Relaxed point defects in MgCu2 (Fd-3m)

Each is one defect in a periodic cell, named by the atoms that it adds and removes. Nearby atoms may have rearranged, and its site needn't be the most stable one. Unless it was free, the lattice is the bulk crystal's, which may come from another functional.

One Mg vacancy (Cu32Mg15), relaxed in r2SCAN:
47
Lattice="-6.9578 6.9578 0 0 -6.9578 -6.9578 -6.9578 0 6.9578" pbc="T T T"
Cu -3.471 -5.214 -5.214
Cu -5.214 -3.471 -5.214
Mg -0.765 -4.453 -4.453
Mg -4.453 -0.765 -4.453
Cu -5.214 -5.214 -3.471
Cu -3.474 -3.474 -3.474
Cu -1.744 -1.744 -3.474
Cu -6.975 -0.017 -3.449
Mg -6.055 -2.609 -2.609
Mg -9.567 0.903 -2.609
Cu -1.744 -3.474 -1.744
Cu -3.474 -1.744 -1.744
Cu -5.214 -0.005 -1.747
Cu -6.963 1.744 -1.747
Mg -7.822 -0.864 -0.864
Mg -4.354 2.604 -0.864
Mg -4.453 -4.453 -0.765
Mg -0.765 -0.765 -0.765
Cu -6.975 -3.449 -0.017
Cu -5.214 -1.747 -0.005
Cu -10.407 -0.017 -0.017
Cu -3.471 -0.005 -0.005
Cu -8.705 1.744 -0.005
Cu -6.963 3.486 -0.005
Mg -9.567 4.349 0.836
Mg -9.567 -2.609 0.903
Mg -6.088 0.87 0.87
Cu -6.963 -1.747 1.744
Cu -8.705 -0.005 1.744
Cu -10.407 1.757 1.757
Cu -12.159 3.509 1.757
Cu -6.975 5.189 1.757
Cu -8.727 6.94 1.757
Mg -4.354 -0.864 2.604
Mg -7.822 2.604 2.604
Cu -6.963 -0.005 3.486
Cu -12.159 1.757 3.509
Cu -10.435 3.481 3.481
Cu -8.699 5.216 3.481
Mg -9.567 0.836 4.349
Mg -13.079 4.349 4.349
Cu -6.975 1.757 5.189
Cu -8.699 3.481 5.216
Cu -10.435 5.216 5.216
Cu -12.159 6.94 5.189
Cu -8.727 1.757 6.94
Cu -12.159 5.189 6.94

One Cu vacancy (Cu31Mg16), relaxed in r2SCAN:
47
Lattice="-6.9578 6.9578 0 0 -6.9578 -6.9578 -6.9578 0 6.9578" pbc="T T T"
Cu -3.476 -5.216 -5.216
Cu -5.216 -3.476 -5.216
Mg -0.873 -4.347 -4.347
Mg -4.347 -0.873 -4.347
Cu -5.216 -5.216 -3.476
Cu -3.479 -3.479 -3.479
Cu -1.742 -1.742 -3.482
Cu -6.958 0 -3.479
Mg -6.085 -2.611 -2.611
Mg -9.569 0.873 -2.611
Cu -1.742 -3.482 -1.742
Cu -3.482 -1.742 -1.742
Cu -5.21 0.009 -1.744
Cu -6.949 1.748 -1.744
Mg -4.347 -4.347 -0.873
Mg -7.825 -0.868 -0.868
Mg -0.867 -0.867 -0.867
Mg -4.351 2.607 -0.852
Cu -6.958 -3.479 0
Cu -5.21 -1.744 0.009
Cu -10.437 0 0
Cu -3.479 0 0
Cu -8.702 1.748 0.009
Cu -6.958 3.479 0
Mg -9.569 -2.611 0.873
Mg -13.048 0.868 0.868
Mg -6.09 0.867 0.867
Mg -9.565 4.351 0.852
Cu -6.949 -1.744 1.748
Cu -8.702 0.009 1.748
Cu -6.967 5.21 1.744
Cu -8.706 6.949 1.744
Cu -10.438 1.761 1.761
Cu -12.155 3.477 1.761
Mg -4.351 -0.852 2.607
Mg -7.81 2.607 2.607
Cu -6.958 0 3.479
Cu -12.155 1.761 3.477
Cu -8.719 5.197 3.481
Mg -9.565 0.852 4.351
Mg -13.064 4.351 4.351
Cu -6.967 1.744 5.21
Cu -8.719 3.481 5.197
Cu -10.435 5.197 5.197
Cu -12.172 6.949 5.21
Cu -8.706 1.744 6.949
Cu -12.172 5.21 6.949
